Relaxed point defects in LaNb7O12 (P21/c)

Each is one defect in a periodic cell, named by the atoms that it adds and removes. Nearby atoms may have rearranged, and its site needn't be the most stable one. Unless it was free, the lattice is the bulk crystal's, which may come from another functional.

One Nb vacancy (La4Nb27O48, net moment 1 μB), relaxed in r2SCAN:
79
Lattice="0 9.2258 0 -2.5684 0 10.017 8.229 18.4516 10.022" pbc="T T T"
O -0.351 2.512 1.808
O 0.759 9.183 2.848
O 0.886 4.572 2.886
Nb 1.967 10.305 4.082
O 1.907 6.679 4.224
O 0.455 11.668 4.549
Nb 0.397 8.055 4.621
O -1.259 4.621 5.01
O 3.241 11.534 5.217
Nb 3.067 7.983 5.339
La 2.218 13.658 5.637
O -0.174 6.86 6.226
Nb 0.075 10.372 6.177
O 4.492 18.436 6.395
O 4.517 13.839 6.452
O -1.715 2.152 6.832
Nb 2.761 10.3 6.87
O 2.677 15.96 6.885
O 1.267 11.669 7.226
Nb 1.143 8.066 7.343
Nb 5.746 21.935 7.694
O -0.461 4.685 7.834
O 5.662 16.304 7.811
O -0.425 9.319 7.952
O 4.242 11.346 8.135
Nb 4.111 14.945 8.233
Nb -2.154 1.096 8.425
O 2.454 13.733 8.507
O 2.425 9.186 8.571
O 7.075 20.713 8.795
Nb 6.846 24.225 8.865
Nb 0.746 12.738 9.058
O 0.618 7.102 9.242
Nb -0.779 5.924 9.546
O -0.842 11.475 9.537
La 4.829 18.245 9.498
Nb 3.821 12.61 9.709
O 3.808 16.197 9.819
O -2.542 4.65 10.017
O 8.165 18.475 10.006
O 1.952 11.489 10.196
Nb 6.52 21.906 10.404
La 0.997 9.207 10.53
O 6.491 16.266 10.5
O 5.003 20.57 10.811
Nb 4.883 14.905 10.952
Nb -1.128 3.563 11.169
O -1.381 7.064 11.206
O 3.239 13.762 11.446
O 3.223 18.448 11.473
Nb 7.809 26.614 11.612
Nb 1.548 12.755 11.839
O 1.306 16.318 11.976
O 6.063 18.368 12.094
O 6.175 23.02 12.193
O 0.043 11.474 12.27
Nb -0.052 5.892 12.426
Nb 4.483 19.581 12.69
O 4.35 15.957 12.848
O 2.895 11.66 13.13
Nb 2.88 17.33 13.19
O 7.365 25.541 13.186
Nb 7.367 22.002 13.37
O 1.181 13.901 13.569
O 1.145 9.219 13.657
O 5.8 20.84 13.799
Nb 5.559 17.291 13.854
La 3.456 14.007 14.51
Nb 2.57 19.676 14.717
O 2.403 16.141 14.864
O 6.934 18.453 15.022
Nb 5.226 19.632 15.411
O 5.207 16.014 15.507
O 3.696 20.957 15.811
Nb 3.689 17.377 15.971
Nb 6.529 24.054 16.6
O 4.792 23.143 17.102
O 4.889 18.524 17.193
O 6.097 25.164 18.253
